Relaxed structures from a DFT study of Si on Ga's site at the threading edge (a-type) dislocation in GaN (P63mc)

They can include metastable forms and reference structures, such as a clean host or a free molecule. Learned potentials proposed many of the starting structures, and made any amorphous part.

The defect in the dipole's cell (Ga339N340Si, charge -1), relaxed in r2SCAN:
680
Lattice="27.1054 0 -0.0001 1.511 27.6512 -0.0001 0 0 10.3674" pbc="T T T"
Ga 19.52 1.538 0
Ga 16.194 1.598 0
Ga 22.856 1.593 0
Ga 12.823 1.763 0.001
Ga 26.247 1.756 0.002
Ga 2.556 1.941 0.003
Ga 9.427 1.948 0.002
Ga 5.995 2.126 0
Ga 17.883 4.284 0
Ga 21.16 4.274 0
Ga 4.12 4.738 0.004
Ga 7.867 4.753 0.004
Ga 19.522 7.011 0
Ga 22.716 7.035 -0.001
Ga 16.336 7.071 -0.001
Ga 1.943 7.352 -0.001
Ga 10.043 7.398 -0.001
Ga 17.974 9.807 0.002
Ga 21.072 9.776 0.001
Ga 14.909 9.938 0.003
Ga 24.158 9.859 0.002
Ga 27.192 10.043 0.003
Ga 11.895 10.126 0.003
Ga 8.967 10.412 0
Ga 19.52 12.548 -0.001
Ga 16.49 12.685 0.001
Ga 25.589 12.761 0.001
Ga 13.498 12.893 0.002
Ga 1.439 13.058 0
Ga 10.524 13.12 0.003
Ga 4.448 13.264 0.002
Ga 7.512 13.283 0.003
Ga 18.038 15.386 0.004
Ga 24.029 15.46 0
Ga 15.072 15.662 0
Ga 12.075 15.859 0.004
Ga 2.893 15.972 0.004
Ga 9.043 16.011 0.006
Ga 5.966 16.053 0.005
Ga 13.693 18.603 0
Ga 1.276 18.685 0.001
Ga 10.618 18.744 0.005
Ga 4.381 18.794 0.005
Ga 7.505 18.813 0.005
Ga 15.438 21.315 0.006
Ga 26.634 21.361 0.008
Ga 2.705 21.497 0.004
Ga 9.103 21.544 0.004
Ga 12.286 21.453 0.003
Ga 5.904 21.561 0.004
Ga 21.048 23.629 0.002
Ga 24.574 23.923 0.003
Ga 14.123 24.091 0.001
Ga 27.972 24.12 0.003
Ga 10.798 24.234 0.002
Ga 4.208 24.253 0.002
Ga 7.506 24.291 0.003
Ga 15.943 26.65 0.002
Ga 26.147 26.669 0.003
Ga 12.549 26.844 0.002
Ga 2.45 26.853 0.003
Ga 5.837 27.001 0.002
Ga 9.174 26.998 0.002
N 19.568 18.061 1.707
N 17.975 9.813 1.947
N 21.075 9.779 1.945
N 14.904 9.95 1.95
N 24.166 9.86 1.945
N 11.877 10.141 1.949
N 27.208 10.052 1.946
N 3.033 10.375 1.928
N 8.941 10.415 1.929
N 5.987 10.649 1.905
N 19.522 12.558 1.935
N 22.569 12.586 1.933
N 16.498 12.7 1.942
N 25.58 12.773 1.941
N 13.506 12.911 1.947
N 1.434 13.066 1.939
N 10.53 13.131 1.942
N 4.436 13.291 1.934
N 7.525 13.311 1.935
N 21.03 15.287 1.901
N 18.04 15.414 1.931
N 24.022 15.467 1.932
N 15.079 15.681 1.944
N 26.974 15.781 1.939
N 12.083 15.875 1.946
N 2.886 15.988 1.942
N 9.055 16.028 1.945
N 5.969 16.066 1.944
N 22.481 18.114 1.898
N 16.689 18.439 1.924
N 25.366 18.499 1.924
N 13.679 18.617 1.944
N 1.291 18.697 1.944
N 4.386 18.801 1.949
N 10.618 18.755 1.949
N 18.539 21.139 1.92
N 23.518 21.183 1.942
N 19.52 1.522 1.966
N 16.194 1.58 1.967
N 22.856 1.569 1.967
N 12.819 1.743 1.967
N 26.252 1.73 1.967
N 2.562 1.917 1.97
N 9.422 1.928 1.97
N 5.996 2.093 1.977
N 17.882 4.273 1.962
N 21.162 4.26 1.962
N 24.469 4.334 1.963
N 14.589 4.366 1.964
N 0.729 4.497 1.966
N 11.244 4.532 1.967
N 4.168 4.71 1.975
N 7.819 4.727 1.976
N 19.523 7.007 1.955
N 22.73 7.03 1.956
N 16.323 7.07 1.957
N 25.951 7.145 1.957
N 13.121 7.208 1.959
N 2.09 7.361 1.956
N 9.893 7.41 1.957
N 5.21 7.796 1.956
N 6.779 7.806 1.956
N 7.509 18.82 1.95
N 15.449 21.305 1.961
N 26.623 21.353 1.963
N 2.702 21.491 1.957
N 9.106 21.541 1.957
N 12.291 21.451 1.956
N 5.906 21.556 1.957
N 21.031 23.614 1.978
N 17.5 23.873 1.966
N 24.581 23.905 1.968
N 14.12 24.067 1.962
N 27.976 24.093 1.964
N 4.209 24.232 1.963
N 10.799 24.217 1.963
N 7.508 24.276 1.963
N 19.35 26.446 1.971
N 22.715 26.448 1.971
N 15.938 26.631 1.967
N 26.149 26.64 1.968
N 2.451 26.823 1.967
N 12.549 26.818 1.966
N 5.835 26.976 1.969
N 9.178 26.974 1.969
Ga 19.923 19.934 2.354
Ga 22.16 19.957 2.418
Ga 21.033 17.092 2.526
Ga 18.062 17.25 2.538
Ga 17.852 0.655 2.592
Ga 21.191 0.656 2.592
Ga 14.474 0.817 2.594
Ga 24.586 0.822 2.595
Ga 0.89 1.005 2.597
Ga 11.085 1.004 2.596
Ga 4.309 1.176 2.594
Ga 7.68 1.176 2.594
Ga 16.22 3.428 2.593
Ga 19.52 3.369 2.593
Ga 22.828 3.415 2.593
Ga 12.884 3.583 2.594
Ga 26.183 3.565 2.595
Ga 2.481 3.754 2.6
Ga 9.5 3.769 2.599
Ga 5.995 3.97 2.6
Ga 17.909 6.116 2.594
Ga 21.133 6.102 2.594
Ga 14.687 6.21 2.594
Ga 24.37 6.175 2.594
Ga 0.525 6.333 2.594
Ga 11.45 6.373 2.594
Ga 3.816 6.533 2.596
Ga 8.175 6.553 2.597
Ga 19.519 8.847 2.595
Ga 16.402 8.912 2.597
Ga 22.647 8.869 2.595
Ga 25.752 8.982 2.597
Ga 13.323 9.052 2.598
Ga 1.697 9.187 2.6
Ga 10.29 9.243 2.6
Ga 4.608 9.553 2.594
Ga 7.376 9.568 2.594
Ga 17.978 11.647 2.594
Ga 21.056 11.611 2.591
Ga 24.126 11.695 2.593
Ga 14.942 11.795 2.596
Ga 27.148 11.897 2.595
Ga 11.944 11.994 2.595
Ga 3.003 12.198 2.595
Ga 8.971 12.237 2.596
Ga 5.985 12.405 2.596
Ga 19.513 14.376 2.59
Ga 22.571 14.407 2.586
Ga 16.493 14.535 2.596
Ga 25.58 14.609 2.591
Ga 13.521 14.763 2.593
Ga 1.433 14.9 2.593
Ga 10.526 14.965 2.596
Ga 4.443 15.097 2.597
Ga 7.504 15.117 2.598
Ga 24.011 17.297 2.576
Ga 15.132 17.532 2.588
Ga 26.931 17.624 2.585
Ga 12.112 17.715 2.593
Ga 2.86 17.813 2.595
Ga 5.951 17.888 2.597
Ga 9.05 17.852 2.596
Ga 16.95 20.262 2.592
Ga 25.115 20.314 2.591
Ga 1.141 20.52 2.597
Ga 13.832 20.451 2.594
Ga 4.318 20.628 2.596
Ga 7.502 20.649 2.595
Ga 10.678 20.586 2.594
Ga 19.148 22.883 2.583
Ga 22.929 22.917 2.589
Ga 15.748 23.119 2.587
Ga 26.335 23.16 2.59
Ga 2.572 23.316 2.592
Ga 12.423 23.281 2.59
Ga 5.868 23.388 2.593
Ga 9.14 23.374 2.592
Ga 21.032 25.515 2.585
Ga 17.599 25.701 2.591
Ga 24.479 25.725 2.595
Ga 14.202 25.896 2.594
Ga 27.893 25.917 2.596
Ga 4.172 26.069 2.594
Ga 7.506 26.116 2.593
Ga 10.834 26.056 2.593
N 21.024 17.019 4.442
N 20.232 19.848 4.449
N 17.912 6.121 4.548
N 21.126 6.109 4.547
N 14.711 6.211 4.547
N 24.346 6.18 4.547
N 0.444 6.325 4.544
N 11.534 6.361 4.545
N 3.559 6.492 4.525
N 8.437 6.51 4.526
N 19.515 8.84 4.54
N 16.403 8.902 4.54
N 22.641 8.862 4.539
N 13.34 9.037 4.54
N 25.737 8.97 4.538
N 1.659 9.167 4.535
N 10.332 9.219 4.537
N 4.536 9.538 4.506
N 7.451 9.553 4.507
N 17.967 11.63 4.533
N 21.054 11.596 4.531
N 24.134 11.677 4.532
N 14.937 11.779 4.538
N 27.154 11.88 4.535
N 11.94 11.972 4.539
N 3.001 12.191 4.527
N 8.976 12.23 4.529
N 5.987 12.368 4.516
N 19.498 14.352 4.521
N 22.579 14.377 4.519
N 16.491 14.526 4.533
N 25.587 14.597 4.529
N 13.512 14.741 4.537
N 1.442 14.887 4.532
N 10.519 14.952 4.537
N 4.451 15.079 4.532
N 7.497 15.099 4.533
N 18.085 17.252 4.466
N 23.986 17.293 4.506
N 15.144 17.513 4.535
N 26.92 17.61 4.532
N 12.114 17.702 4.541
N 2.858 17.803 4.539
N 9.046 17.843 4.541
N 5.948 17.881 4.54
N 21.807 19.872 4.472
N 17.108 20.243 4.544
N 24.952 20.302 4.544
N 13.882 20.445 4.549
N 4.302 20.631 4.549
N 10.691 20.585 4.549
N 7.501 20.651 4.549
N 17.846 0.685 4.56
N 21.195 0.688 4.56
N 14.472 0.843 4.558
N 24.586 0.852 4.559
N 0.888 1.034 4.561
N 11.085 1.029 4.56
N 4.314 1.21 4.565
N 7.675 1.208 4.565
N 16.219 3.446 4.555
N 19.519 3.388 4.555
N 22.827 3.437 4.555
N 12.891 3.598 4.556
N 26.175 3.586 4.556
N 2.469 3.769 4.564
N 9.513 3.78 4.564
N 5.996 4.03 4.576
N 28.195 20.519 4.551
N 19.203 22.92 4.558
N 22.864 22.958 4.559
N 15.772 23.129 4.554
N 26.309 23.175 4.556
N 2.564 23.333 4.555
N 12.43 23.293 4.554
N 5.865 23.402 4.554
N 9.141 23.387 4.554
N 21.031 25.565 4.564
N 17.602 25.727 4.56
N 24.472 25.753 4.562
N 14.203 25.919 4.558
N 27.889 25.944 4.559
N 4.174 26.096 4.559
N 7.506 26.138 4.558
N 10.83 26.08 4.559
Ga 4.882 7.715 5.09
Ga 7.109 7.728 5.091
Ga 19.648 18.11 5.147
Ga 19.521 1.541 5.184
Ga 16.192 1.601 5.184
Ga 22.857 1.594 5.185
Ga 12.823 1.762 5.185
Ga 26.246 1.753 5.186
Ga 2.554 1.938 5.186
Ga 9.428 1.946 5.186
Ga 5.995 2.124 5.183
Ga 17.883 4.285 5.183
Ga 21.16 4.274 5.183
Ga 14.596 4.378 5.182
Ga 24.461 4.351 5.183
Ga 0.707 4.51 5.181
Ga 11.266 4.541 5.18
Ga 4.12 4.736 5.188
Ga 7.867 4.752 5.188
Ga 19.521 7.011 5.184
Ga 22.716 7.035 5.183
Ga 16.335 7.071 5.183
Ga 25.906 7.147 5.182
Ga 13.168 7.205 5.181
Ga 1.942 7.353 5.183
Ga 10.043 7.398 5.183
Ga 17.973 9.808 5.186
Ga 21.072 9.776 5.185
Ga 14.911 9.942 5.186
Ga 24.16 9.856 5.186
Ga 27.19 10.047 5.187
Ga 11.895 10.127 5.187
Ga 3.009 10.376 5.183
Ga 8.967 10.413 5.183
Ga 5.987 10.573 5.172
Ga 19.518 12.549 5.183
Ga 22.575 12.577 5.184
Ga 16.496 12.695 5.185
Ga 25.583 12.771 5.184
Ga 13.5 12.895 5.186
Ga 1.439 13.06 5.185
Ga 10.525 13.121 5.187
Ga 4.448 13.265 5.186
Ga 7.512 13.284 5.187
Ga 21.034 15.281 5.176
Ga 18.053 15.439 5.17
Ga 24.014 15.48 5.178
Ga 15.075 15.665 5.183
Ga 26.975 15.773 5.184
Ga 12.078 15.861 5.188
Ga 2.891 15.974 5.188
Ga 9.044 16.012 5.189
Ga 5.965 16.054 5.189
Ga 22.399 18.127 5.157
Ga 16.738 18.413 5.181
Ga 25.319 18.48 5.192
Ga 13.698 18.603 5.188
Ga 1.266 18.683 5.19
Ga 10.621 18.744 5.19
Ga 4.375 18.794 5.19
Ga 7.504 18.813 5.19
Ga 18.86 21.079 5.183
Ga 23.196 21.118 5.18
Ga 15.561 21.284 5.178
Ga 26.506 21.333 5.183
Ga 12.327 21.447 5.185
Ga 2.661 21.49 5.187
Ga 9.112 21.542 5.187
Ga 5.893 21.559 5.187
Ga 21.034 23.677 5.19
Ga 17.529 23.875 5.189
Ga 24.548 23.903 5.192
Ga 14.139 24.074 5.185
Ga 27.953 24.101 5.187
Ga 4.2 24.246 5.186
Ga 10.805 24.228 5.185
Ga 7.506 24.287 5.186
Ga 19.348 26.474 5.183
Ga 22.718 26.478 5.185
Ga 15.944 26.649 5.187
Ga 26.14 26.661 5.188
Ga 2.444 26.845 5.187
Ga 12.553 26.837 5.186
Ga 5.835 26.997 5.186
Ga 9.175 26.994 5.185
N 19.561 18.097 7.039
N 19.52 1.522 7.149
N 17.882 4.273 7.146
N 21.162 4.261 7.145
N 24.469 4.334 7.147
N 14.589 4.366 7.147
N 19.523 7.007 7.139
N 22.73 7.03 7.139
N 16.323 7.07 7.14
N 25.951 7.145 7.141
N 13.122 7.208 7.142
N 2.09 7.361 7.139
N 9.893 7.41 7.14
N 5.21 7.796 7.139
N 6.779 7.806 7.14
N 17.975 9.815 7.131
N 21.074 9.781 7.129
N 24.166 9.862 7.13
N 14.905 9.95 7.133
N 11.877 10.14 7.132
N 27.208 10.053 7.129
N 3.033 10.375 7.111
N 8.941 10.415 7.112
N 5.987 10.649 7.089
N 19.522 12.563 7.118
N 22.567 12.589 7.119
N 16.499 12.701 7.125
N 25.579 12.775 7.122
N 13.505 12.911 7.131
N 1.433 13.066 7.123
N 10.53 13.131 7.126
N 4.436 13.291 7.117
N 7.524 13.311 7.118
N 21.029 15.309 7.107
N 18.036 15.434 7.11
N 24.021 15.474 7.106
N 15.073 15.679 7.126
N 26.973 15.784 7.124
N 12.081 15.876 7.129
N 2.885 15.989 7.126
N 9.054 16.028 7.128
N 5.968 16.066 7.128
N 22.466 18.126 7.062
N 16.688 18.428 7.126
N 25.359 18.499 7.125
N 13.676 18.617 7.13
N 1.286 18.695 7.129
N 4.384 18.8 7.133
N 7.508 18.819 7.134
N 10.617 18.755 7.133
N 18.581 21.12 7.101
N 23.46 21.168 7.087
N 15.457 21.303 7.117
N 26.601 21.349 7.122
N 2.695 21.489 7.135
N 9.106 21.541 7.138
N 12.294 21.451 7.134
N 5.903 21.555 7.138
N 14.121 24.065 7.145
N 27.974 24.089 7.146
N 4.208 24.231 7.146
N 10.8 24.216 7.146
N 7.507 24.275 7.146
N 2.45 26.822 7.15
N 12.549 26.818 7.149
N 16.194 1.58 7.151
N 22.855 1.569 7.151
N 12.819 1.742 7.151
N 26.252 1.729 7.15
N 2.562 1.916 7.153
N 9.422 1.927 7.153
N 5.995 2.092 7.16
N 0.728 4.497 7.15
N 11.245 4.532 7.151
N 4.168 4.71 7.159
N 7.819 4.727 7.16
N 21.028 23.62 7.168
N 17.502 23.868 7.154
N 24.577 23.898 7.153
N 19.349 26.447 7.155
N 22.715 26.449 7.156
N 15.938 26.63 7.151
N 26.148 26.638 7.151
N 5.834 26.975 7.152
N 9.178 26.974 7.152
Ga 21.02 17.122 7.74
Ga 17.852 0.655 7.776
Ga 21.191 0.655 7.777
Ga 14.475 0.816 7.778
Ga 24.586 0.821 7.779
Ga 0.889 1.004 7.78
Ga 11.085 1.004 7.779
Ga 4.309 1.176 7.777
Ga 7.68 1.176 7.777
Ga 16.22 3.428 7.777
Ga 19.52 3.369 7.777
Ga 22.828 3.415 7.777
Ga 12.884 3.582 7.778
Ga 26.183 3.565 7.779
Ga 2.481 3.754 7.783
Ga 9.5 3.769 7.783
Ga 5.995 3.97 7.784
Ga 17.909 6.116 7.778
Ga 21.133 6.103 7.778
Ga 14.688 6.211 7.778
Ga 24.37 6.175 7.777
Ga 0.525 6.334 7.777
Ga 11.45 6.373 7.777
Ga 3.815 6.533 7.779
Ga 8.175 6.553 7.78
Ga 19.519 8.847 7.779
Ga 16.402 8.913 7.78
Ga 22.646 8.87 7.779
Ga 25.752 8.983 7.781
Ga 13.323 9.052 7.782
Ga 1.696 9.187 7.783
Ga 10.29 9.243 7.784
Ga 4.608 9.553 7.777
Ga 7.376 9.568 7.777
Ga 17.978 11.649 7.777
Ga 21.055 11.613 7.775
Ga 24.126 11.698 7.777
Ga 14.943 11.795 7.778
Ga 27.147 11.898 7.777
Ga 11.944 11.993 7.779
Ga 3.003 12.198 7.779
Ga 8.97 12.237 7.78
Ga 5.984 12.405 7.78
Ga 19.506 14.385 7.763
Ga 22.572 14.414 7.765
Ga 16.493 14.538 7.769
Ga 25.576 14.614 7.773
Ga 13.519 14.761 7.777
Ga 1.432 14.901 7.778
Ga 10.525 14.965 7.779
Ga 4.442 15.097 7.781
Ga 7.503 15.117 7.782
Ga 18.069 17.257 7.769
Ga 23.989 17.306 7.771
Ga 15.126 17.528 7.773
Ga 26.927 17.624 7.78
Ga 12.11 17.715 7.778
Ga 2.857 17.813 7.781
Ga 5.95 17.888 7.78
Ga 9.048 17.852 7.78
Ga 19.888 19.891 7.809
Ga 22.149 19.956 7.812
Ga 16.953 20.268 7.767
Ga 25.088 20.324 7.78
Ga 1.129 20.522 7.771
Ga 13.836 20.454 7.769
Ga 4.314 20.629 7.775
Ga 7.501 20.649 7.776
Ga 10.679 20.587 7.774
Ga 19.153 22.863 7.779
Ga 22.926 22.903 7.785
Ga 15.747 23.113 7.769
Ga 26.335 23.154 7.773
Ga 2.572 23.315 7.774
Ga 12.423 23.28 7.773
Ga 5.867 23.387 7.776
Ga 9.14 23.374 7.775
Ga 21.031 25.512 7.776
Ga 17.6 25.697 7.775
Ga 24.479 25.721 7.777
Ga 14.202 25.895 7.775
Ga 27.892 25.915 7.777
Ga 4.171 26.068 7.777
Ga 7.506 26.116 7.776
Ga 10.834 26.055 7.776
N 17.848 0.679 9.745
N 21.194 0.683 9.745
N 14.473 0.844 9.742
N 24.588 0.858 9.742
N 0.891 1.04 9.744
N 11.083 1.034 9.743
N 4.315 1.213 9.748
N 7.675 1.211 9.748
N 16.22 3.444 9.739
N 19.519 3.386 9.739
N 22.826 3.436 9.739
N 12.891 3.599 9.739
N 26.176 3.588 9.739
N 2.469 3.772 9.747
N 9.513 3.782 9.747
N 17.912 6.12 9.731
N 21.126 6.109 9.731
N 14.711 6.21 9.731
N 24.345 6.18 9.73
N 0.444 6.326 9.728
N 11.534 6.361 9.728
N 3.56 6.492 9.708
N 8.437 6.51 9.709
N 19.515 8.84 9.723
N 16.403 8.901 9.724
N 22.64 8.862 9.722
N 13.339 9.035 9.724
N 25.735 8.971 9.722
N 1.66 9.165 9.718
N 10.331 9.219 9.72
N 4.537 9.537 9.69
N 7.451 9.552 9.69
N 17.967 11.63 9.717
N 21.055 11.595 9.714
N 24.129 11.682 9.716
N 14.932 11.773 9.72
N 27.158 11.873 9.718
N 11.939 11.971 9.723
N 3.002 12.189 9.71
N 8.976 12.229 9.712
N 5.987 12.367 9.7
N 19.499 14.349 9.696
N 22.566 14.399 9.699
N 16.478 14.513 9.709
N 25.598 14.578 9.711
N 13.509 14.738 9.722
N 1.445 14.884 9.716
N 10.517 14.95 9.72
N 4.453 15.077 9.715
N 7.498 15.097 9.716
N 20.911 17.115 9.708
N 18.12 17.213 9.74
N 23.999 17.238 9.696
N 15.145 17.505 9.718
N 26.933 17.603 9.719
N 12.11 17.698 9.725
N 2.866 17.799 9.723
N 9.045 17.84 9.725
N 5.952 17.878 9.724
N 19.534 19.593 9.676
N 22.41 19.841 9.657
N 16.873 20.283 9.71
N 25.191 20.34 9.72
N 13.806 20.448 9.727
N 1.172 20.523 9.726
N 4.328 20.631 9.729
N 10.667 20.584 9.729
N 7.501 20.65 9.73
N 19.169 22.875 9.749
N 15.74 23.148 9.74
N 26.346 23.197 9.742
N 2.579 23.341 9.739
N 12.417 23.299 9.738
N 5.87 23.405 9.738
N 9.138 23.389 9.737
N 17.6 25.725 9.743
N 24.484 25.768 9.743
N 14.196 25.931 9.74
N 27.899 25.959 9.741
N 4.178 26.102 9.742
N 7.506 26.141 9.741
N 10.828 26.085 9.742
N 5.996 4.032 9.76
N 22.923 22.967 9.751
N 21.031 25.539 9.754
Ga 4.882 7.715 10.274
Ga 7.109 7.728 10.275
Si 19.56 18.062 10.304
Ga 22.436 18.168 10.343
Ga 16.722 18.447 10.346
Ga 25.32 18.494 10.342
Ga 18.62 21.044 10.34
Ga 14.596 4.377 10.366
Ga 24.461 4.35 10.366
Ga 0.707 4.511 10.364
Ga 11.266 4.541 10.364
Ga 25.905 7.148 10.365
Ga 13.168 7.204 10.365
Ga 3.009 10.375 10.366
Ga 5.988 10.573 10.356
Ga 22.568 12.588 10.365
Ga 21.019 15.3 10.351
Ga 26.976 15.77 10.364
Ga 23.453 21.131 10.355
Ga 17.517 23.872 10.366
Ga 19.35 26.463 10.366
Ga 22.719 26.469 10.366
